Relaxed structures from a DFT study of the aqueous cleavage of the Zn-O bond of Zn(OH)(H2O)2-OSn(OH)3 (a cluster model of an oxide of In, Ga, Zn or Sn, such as IGZO or ITO) by oxalic acid; 3 further explicit waters

They can include metastable forms and fragments. Learned potentials proposed many of the starting structures.

The reactants' complex (2 C, 16 H, 14 O, 1 Sn and 1 Zn atoms, singlet), relaxed in B3LYP-D4 in a continuum of water:
34
pbc="F F F"
O -3.564 -0.89 1.301
Sn -1.619 -1.102 0.807
O -1.747 -3.072 1.228
O -0.757 -0.402 2.559
O 0.329 -1.262 0.076
Zn 1.867 -0.104 0.522
O 3.281 -0.44 -0.818
O 1.853 -0.348 2.513
O 1.524 1.86 0.259
O 1.317 1.22 -4.762
C 1.512 0.768 -3.615
O 2.642 0.503 -3.103
C 0.262 0.518 -2.75
O -0.374 -0.549 -2.942
O -0.043 1.418 -1.911
O -2.184 -1.436 -1.315
O -1.654 0.964 0.074
O -0.405 2.243 2.103
H -3.853 0.026 1.172
H -0.883 -3.499 1.123
H -1.236 -0.713 3.343
H 3.516 -1.374 -0.941
H 2.292 -1.155 2.83
H 0.387 -1.602 -0.831
H 0.889 2.169 0.955
H 1.034 1.923 -0.599
H -1.537 -1.02 -1.987
H -0.528 1.362 2.538
H -3.074 -1.108 -1.529
H 0.865 -0.456 2.704
H -1.076 1.111 -0.749
H -1.329 1.606 0.754
H -0.692 2.925 2.728
H 2.984 -0.085 -1.736

The products' complex (2 C, 16 H, 14 O, 1 Sn and 1 Zn atoms, singlet), relaxed in B3LYP-D4 in a continuum of water:
34
pbc="F F F"
O -1.961 2.262 1.495
Sn -1.672 1.933 -0.673
O -1.468 1.266 -2.592
O -2.511 3.719 -0.905
O 0.305 1.994 -0.354
Zn 0.55 -1.527 -0.782
O -2.852 0.353 -0.269
O 1.616 0.082 -1.552
O -0.792 -1.336 -2.393
O 1.315 -3.341 -1.201
C 2.252 -3.735 -0.42
O 2.854 -4.81 -0.514
C 2.641 -2.74 0.738
O 3.562 -3.041 1.506
O 1.944 -1.671 0.783
O -1.003 -1.401 0.531
O -0.746 0.289 2.694
O 1.724 0.813 1.881
H -1.59 3.101 1.818
H -0.822 1.781 -3.1
H -2.594 3.936 -1.849
H -3.232 0.009 -1.095
H 2.518 0.095 -1.195
H -0.807 -0.963 1.393
H -1.033 -0.377 -2.547
H -0.421 -1.654 -3.231
H 1.163 0.895 -1.169
H -1.77 -0.869 0.185
H 1.981 -0.086 1.559
H 0.217 0.514 2.575
H -0.878 0.089 3.633
H -1.534 1.527 2.047
H 2.447 1.117 2.45
H 0.599 1.776 0.555

An intermediate (2 C, 16 H, 14 O, 1 Sn and 1 Zn atoms, singlet), relaxed in B3LYP-D4 in a continuum of water:
34
pbc="F F F"
O -3.504 -0.947 1.431
Sn -1.616 -1.09 0.729
O -1.665 -3.08 1.082
O -0.614 -0.424 2.407
O 0.211 -1.184 -0.261
Zn 1.866 -0.035 -0.212
O 3.875 -0.6 -0.179
O 1.96 -0.334 1.878
O 1.42 1.972 -0.06
O 1.639 0.501 -4.39
C 1.338 0.382 -3.191
O 2.158 0.107 -2.25
C -0.135 0.56 -2.775
O -0.949 -0.317 -3.16
O -0.411 1.556 -2.045
O -2.462 -1.367 -1.311
O -1.782 1.024 0.122
O -0.314 2.216 2.044
H -3.815 -0.03 1.391
H -0.817 -3.489 0.853
H -0.944 -0.848 3.215
H 4.129 -1.244 0.501
H 1.016 -0.391 2.208
H 0.161 -1.729 -1.062
H 0.89 2.167 0.751
H 0.793 2.092 -0.814
H -1.958 -0.903 -2.057
H -0.563 2.88 2.704
H -3.392 -1.092 -1.379
H 2.375 0.393 2.368
H -1.348 1.236 -0.761
H -1.36 1.633 0.782
H -0.406 1.323 2.462
H 4.222 -0.94 -1.02

An intermediate (2 C, 16 H, 14 O, 1 Sn and 1 Zn atoms, singlet), relaxed in B3LYP-D4 in a continuum of water:
34
pbc="F F F"
O 0.633 3.103 -0.362
Sn -0.719 1.806 -1.485
O -1.721 0.347 -2.486
O -0.658 3.24 -2.857
O 0.809 0.485 -1.329
Zn 0.772 -1.281 -0.276
O -1.975 2.003 0.068
O -0.778 -1.972 -1.511
O -0.348 -1.44 1.433
O 2.074 -2.782 -0.626
C 3.237 -2.639 -0.11
O 4.164 -3.452 -0.2
C 3.466 -1.306 0.696
O 4.571 -1.092 1.207
O 2.449 -0.534 0.75
O -0.904 1.017 2.337
O 1.608 1.913 1.679
O -2.502 -2.874 0.477
H 1.052 2.659 0.475
H -2.678 0.503 -2.51
H -1.183 2.984 -3.634
H -2.805 1.527 -0.106
H -1.221 -1.181 -1.927
H -1.451 1.182 3.119
H -0.591 -0.561 1.833
H -1.191 -1.915 1.254
H -1.467 -2.392 -0.949
H -1.376 1.427 1.563
H -2.589 -3.811 0.711
H 0.765 1.608 2.09
H 2.044 1.08 1.377
H 0.26 3.958 -0.089
H -3.405 -2.518 0.506
H 1.657 0.91 -1.119
